Relaxed structures: Pa-3 PtP2(110) on I41/amd TiO2(112)

2 cells of PtP2(110) on 3 of TiO2(112), with [001] along [11-1]; the film is strained by −0.6% and −4.4% in the plane and +1.5% along its normal. The learned potential PET-MAD placed the film on the substrate, for up to three pairs of terminations. DFT then relaxed up to 6 Å on each side of the interface, with the rest of the substrate held and the rest of the film rigid, and the same atoms of each slab alone.

The interface (96 O, 88 P, 44 Pt and 48 Ti atoms), relaxed in r2SCAN+rVV10:
276
Lattice="0 5.4594 0 -16.0597 0 0 0 0 56" pbc="T T F"
O -10.784 2.22 7.309
O -5.431 2.22 7.309
O -0.078 2.22 7.309
O -11.97 4.95 7.311
O -6.616 4.95 7.311
O -1.263 4.95 7.311
Ti -11.832 1.005 8.296
Ti -6.478 1.005 8.296
Ti -1.125 1.005 8.296
Ti -10.923 3.733 8.296
Ti -5.57 3.733 8.296
Ti -0.217 3.733 8.296
O -15.993 0.151 9.29
O -10.64 0.151 9.29
O -5.286 0.151 9.29
O -12.113 2.88 9.291
O -6.76 2.88 9.291
O -1.406 2.88 9.291
O -13.38 0.786 9.551
O -8.027 0.786 9.551
O -2.674 0.786 9.551
O -14.726 3.515 9.553
O -9.373 3.515 9.553
O -4.019 3.515 9.553
Ti -13.465 2.453 10.579
Ti -8.112 2.453 10.579
Ti -2.759 2.453 10.579
Ti -14.641 5.182 10.575
Ti -9.287 5.182 10.575
Ti -3.934 5.182 10.575
O -14.734 1.464 11.544
O -9.381 1.464 11.544
O -4.028 1.464 11.544
O -13.372 4.193 11.546
O -8.019 4.193 11.546
O -2.665 4.193 11.546
O -12.069 2.121 11.929
O -6.716 2.121 11.929
O -1.363 2.121 11.929
O -16.037 4.851 11.928
O -10.683 4.851 11.928
O -5.33 4.851 11.928
Ti -10.707 1.102 12.89
Ti -5.353 1.102 12.89
Ti 0 1.102 12.89
Ti -12.045 3.832 12.89
Ti -6.692 3.832 12.89
Ti -1.338 3.832 12.89
O -12.045 0.102 13.863
O -6.692 0.102 13.863
O -1.338 0.102 13.863
O -10.707 2.831 13.863
O -5.353 2.831 13.863
O 0 2.831 13.863
O -14.721 0.79 14.25
O -9.368 0.79 14.25
O -4.015 0.79 14.25
O -13.383 3.52 14.25
O -8.03 3.52 14.25
O -2.677 3.52 14.25
Ti -14.721 2.519 15.223
Ti -9.368 2.519 15.223
Ti -4.015 2.519 15.223
Ti -13.383 5.249 15.223
Ti -8.03 5.249 15.223
Ti -2.677 5.249 15.223
O -13.383 1.519 16.196
O -8.03 1.519 16.196
O -2.677 1.519 16.196
O -14.721 4.249 16.196
O -9.368 4.249 16.196
O -4.015 4.249 16.196
O -10.707 2.208 16.583
O -5.353 2.208 16.583
O 0 2.208 16.583
O -12.045 4.937 16.583
O -6.692 4.937 16.583
O -1.338 4.937 16.583
Ti -12.045 1.207 17.556
Ti -6.692 1.207 17.556
Ti -1.338 1.207 17.556
Ti -10.707 3.937 17.556
Ti -5.353 3.937 17.556
Ti 0 3.937 17.556
O -10.707 0.207 18.529
O -5.353 0.207 18.529
O 0 0.207 18.529
O -12.045 2.937 18.529
O -6.692 2.937 18.529
O -1.338 2.937 18.529
O -13.383 0.895 18.916
O -8.03 0.895 18.916
O -2.677 0.895 18.916
O -14.721 3.625 18.916
O -9.368 3.625 18.916
O -4.015 3.625 18.916
Ti -13.383 2.625 19.889
Ti -8.03 2.625 19.889
Ti -2.677 2.625 19.889
Ti -14.721 5.354 19.889
Ti -9.368 5.354 19.889
Ti -4.015 5.354 19.889
O -4.024 1.627 20.845
O -2.613 4.349 20.83
O -13.372 4.351 20.838
O -7.978 4.353 20.813
O -14.712 1.614 20.916
O -9.399 1.632 20.851
O -6.715 2.239 21.249
O -5.331 4.987 21.226
O -12.067 2.304 21.256
O -1.312 2.271 21.296
O -16.027 5.029 21.294
O -10.705 5.034 21.26
Ti -10.768 1.332 22.176
Ti -5.382 1.27 22.163
Ti -6.68 3.967 22.235
Ti -1.3 4.011 22.22
Ti -0.003 1.295 22.253
Ti -12.008 4.033 22.258
O -6.527 0.174 23.247
O -12.005 0.246 23.255
O -1.243 0.202 23.302
O -5.431 2.916 23.265
O -10.816 3.027 23.297
O -3.966 0.923 23.43
O -0.065 2.986 23.392
O -2.728 3.678 23.418
O -8.162 3.771 23.381
O -9.462 1.047 23.505
O -13.512 3.757 23.5
O -14.77 0.981 23.68
Ti -8.134 0.163 24.271
Ti -2.781 0.047 24.448
Ti -13.496 5.433 24.439
Ti -3.874 2.705 24.466
Ti -14.711 2.818 24.685
Ti -9.238 2.832 24.661
O -7.784 1.779 25.091
O -13.082 1.779 25.264
O -2.645 1.601 25.376
O -3.848 4.311 25.507
O -9.065 4.614 25.499
O -14.445 4.385 25.698
P -11.777 1.657 26.238
P -5.157 1.628 26.543
P -15.467 1.752 27.11
P -8.984 2.664 27.335
P -1.177 2.934 27.303
Pt -12.177 5.019 27.397
Pt -0.3 5.032 27.417
P -7.168 1.471 27.501
Pt -8.115 4.786 27.482
Pt -4.492 4.962 27.454
P -12.245 2.785 28.086
P -4.358 2.792 28.238
P -2.306 0.103 28.35
P -10.201 5.448 28.405
P -13.393 0.052 29.335
Pt -10.23 2.14 29.341
Pt -14.285 2.207 29.268
Pt -2.278 2.22 29.325
P -15.195 4.362 29.297
P -7.131 4.296 29.449
P -5.357 0.023 29.475
Pt -6.26 2.158 29.541
P -2.252 4.38 30.221
P -10.273 4.3 30.265
P -8.285 1.573 30.548
P -0.243 1.634 30.451
P -11.378 1.595 31.397
P -3.322 1.615 31.422
P -13.206 2.741 31.373
Pt -12.292 4.897 31.404
Pt -8.284 4.895 31.437
Pt -4.23 4.914 31.446
Pt -0.241 4.926 31.394
P -5.13 2.767 31.492
P -8.268 2.756 32.328
P -0.238 2.756 32.328
P -14.293 0.024 32.561
P -6.263 0.024 32.561
P -9.374 0.027 33.469
P -1.345 0.027 33.469
Pt -14.293 2.176 33.469
Pt -10.279 2.179 33.467
Pt -6.263 2.176 33.469
Pt -2.249 2.179 33.467
P -11.188 4.33 33.468
P -3.158 4.33 33.468
P -14.297 4.327 34.381
P -6.267 4.327 34.381
P -12.288 1.599 34.607
P -4.258 1.599 34.607
P -15.396 1.603 35.518
P -7.366 1.603 35.518
P -9.179 2.752 35.515
P -1.149 2.752 35.515
Pt -12.287 4.906 35.519
Pt -8.273 4.908 35.516
Pt -4.257 4.906 35.519
Pt -0.243 4.908 35.516
P -12.283 2.756 36.427
P -4.253 2.756 36.427
P -10.278 0.024 36.659
P -2.248 0.024 36.659
P -13.389 0.027 37.567
P -5.359 0.027 37.567
Pt -14.294 2.179 37.565
Pt -10.278 2.176 37.567
Pt -6.264 2.179 37.565
Pt -2.248 2.176 37.567
P -15.203 4.33 37.566
P -7.173 4.33 37.566
P -10.282 4.327 38.479
P -2.252 4.327 38.479
P -8.273 1.599 38.706
P -0.243 1.599 38.706
P -11.381 1.603 39.616
P -3.351 1.603 39.616
P -13.194 2.752 39.613
P -5.164 2.752 39.613
Pt -12.288 4.908 39.615
Pt -8.272 4.906 39.617
Pt -4.258 4.908 39.615
Pt -0.242 4.906 39.617
P -8.268 2.756 40.525
P -0.238 2.756 40.525
P -14.293 0.024 40.757
P -6.263 0.024 40.757
P -9.374 0.027 41.665
P -1.345 0.027 41.665
Pt -14.293 2.176 41.666
Pt -10.279 2.179 41.663
Pt -6.263 2.176 41.666
Pt -2.249 2.179 41.663
P -11.188 4.33 41.665
P -3.158 4.33 41.665
P -14.297 4.327 42.577
P -6.267 4.327 42.577
P -12.288 1.599 42.804
P -4.258 1.599 42.804
P -15.437 1.594 43.669
P -7.407 1.594 43.669
P -9.216 2.747 43.738
P -1.186 2.747 43.738
Pt -12.269 4.905 43.721
Pt -8.3 4.907 43.699
Pt -4.239 4.905 43.721
Pt -0.27 4.907 43.699
P -12.258 2.753 44.628
P -4.228 2.753 44.628
P -10.276 0.025 44.955
P -2.246 0.025 44.955
Pt -14.309 2.164 45.626
Pt -6.279 2.164 45.626
P -13.408 0.045 45.725
P -5.378 0.045 45.725
P -15.18 4.309 45.658
P -7.15 4.309 45.658
Pt -10.298 2.198 45.869
Pt -2.268 2.198 45.869
P -10.242 4.334 46.852
P -2.212 4.334 46.852
P -8.197 1.57 46.998
P -0.168 1.57 46.998
P -13.355 2.836 47.696
P -5.325 2.836 47.696
Pt -8.079 4.797 47.678
Pt -0.049 4.797 47.678
Pt -12.363 4.947 47.659
Pt -4.333 4.947 47.659
P -11.518 1.616 47.959
P -3.488 1.616 47.959
P -15.399 2.769 48.719
P -7.369 2.769 48.719

The strained slab of Pa-3 PtP2(110) alone (88 P and 44 Pt atoms), relaxed in r2SCAN+rVV10:
132
Lattice="0 5.4594 0 -16.0597 0 0 0 0 35.84" pbc="T T F"
P -13.135 1.7 6.731
P -5.105 1.7 6.73
P -9.034 2.794 7.511
P -1.004 2.794 7.512
P -15.216 1.566 7.751
P -7.186 1.566 7.751
Pt -8.189 4.906 7.841
Pt -0.159 4.906 7.841
Pt -12.438 5.041 7.829
Pt -4.408 5.041 7.829
P -12.34 2.797 8.497
P -4.311 2.797 8.497
P -10.296 0.051 8.636
P -2.266 0.051 8.636
Pt -10.236 2.172 9.627
Pt -2.207 2.172 9.628
P -15.173 4.302 9.744
P -7.143 4.303 9.744
P -13.402 0.033 9.82
P -5.372 0.033 9.82
Pt -14.27 2.18 9.827
Pt -6.24 2.181 9.826
P -10.265 4.34 10.532
P -2.235 4.34 10.532
P -8.286 1.602 10.853
P -0.257 1.602 10.853
P -11.331 1.606 11.742
P -3.302 1.606 11.742
P -13.149 2.754 11.811
P -5.12 2.754 11.811
Pt -12.251 4.903 11.776
Pt -8.277 4.912 11.761
Pt -4.221 4.903 11.776
Pt -0.247 4.912 11.761
P -8.255 2.757 12.68
P -0.225 2.757 12.68
P -14.28 0.026 12.913
P -6.25 0.026 12.913
P -9.361 0.028 13.821
P -1.331 0.028 13.821
Pt -14.279 2.178 13.821
Pt -10.266 2.18 13.819
Pt -6.25 2.178 13.821
Pt -2.236 2.18 13.819
P -11.174 4.332 13.82
P -3.144 4.332 13.82
P -14.283 4.328 14.733
P -6.253 4.328 14.733
P -12.275 1.6 14.959
P -4.245 1.6 14.959
P -15.383 1.605 15.87
P -7.353 1.605 15.87
P -9.165 2.753 15.867
P -1.135 2.753 15.867
Pt -12.273 4.908 15.871
Pt -8.26 4.909 15.868
Pt -4.243 4.908 15.871
Pt -0.23 4.909 15.868
P -12.27 2.757 16.779
P -4.24 2.757 16.779
P -10.265 0.026 17.011
P -2.235 0.026 17.011
P -13.376 0.028 17.919
P -5.346 0.028 17.919
Pt -14.281 2.18 17.917
Pt -10.264 2.178 17.919
Pt -6.251 2.18 17.917
Pt -2.235 2.178 17.919
P -15.189 4.332 17.918
P -7.159 4.332 17.918
P -10.268 4.328 18.831
P -2.239 4.328 18.831
P -8.26 1.6 19.058
P -0.23 1.6 19.058
P -11.368 1.605 19.968
P -3.338 1.605 19.968
P -13.18 2.753 19.965
P -5.15 2.753 19.965
Pt -12.275 4.909 19.967
Pt -8.258 4.908 19.969
Pt -4.245 4.909 19.967
Pt -0.229 4.908 19.969
P -8.255 2.757 20.877
P -0.225 2.757 20.877
P -14.28 0.026 21.109
P -6.25 0.026 21.109
P -9.361 0.028 22.017
P -1.331 0.028 22.017
Pt -14.279 2.178 22.018
Pt -10.266 2.18 22.015
Pt -6.25 2.178 22.018
Pt -2.236 2.18 22.015
P -11.174 4.332 22.017
P -3.144 4.332 22.017
P -14.283 4.328 22.929
P -6.253 4.328 22.929
P -12.275 1.6 23.156
P -4.245 1.6 23.156
P -15.423 1.595 24.022
P -7.393 1.595 24.022
P -9.202 2.749 24.091
P -1.172 2.749 24.091
Pt -12.256 4.906 24.073
Pt -8.287 4.908 24.051
Pt -4.226 4.906 24.073
Pt -0.257 4.908 24.051
P -12.245 2.754 24.98
P -4.215 2.754 24.98
P -10.262 0.026 25.307
P -2.233 0.026 25.307
Pt -14.296 2.165 25.978
Pt -6.266 2.165 25.978
P -15.166 4.31 26.011
P -7.137 4.31 26.011
P -13.394 0.046 26.077
P -5.364 0.046 26.077
Pt -10.284 2.2 26.221
Pt -2.254 2.2 26.221
P -10.229 4.335 27.204
P -2.199 4.335 27.204
P -8.184 1.571 27.35
P -0.154 1.571 27.35
P -13.342 2.837 28.048
P -5.312 2.837 28.048
Pt -8.065 4.798 28.03
Pt -0.035 4.798 28.03
Pt -12.35 4.949 28.011
Pt -4.32 4.949 28.011
P -11.505 1.617 28.311
P -3.475 1.617 28.311
P -15.386 2.77 29.071
P -7.356 2.77 29.071
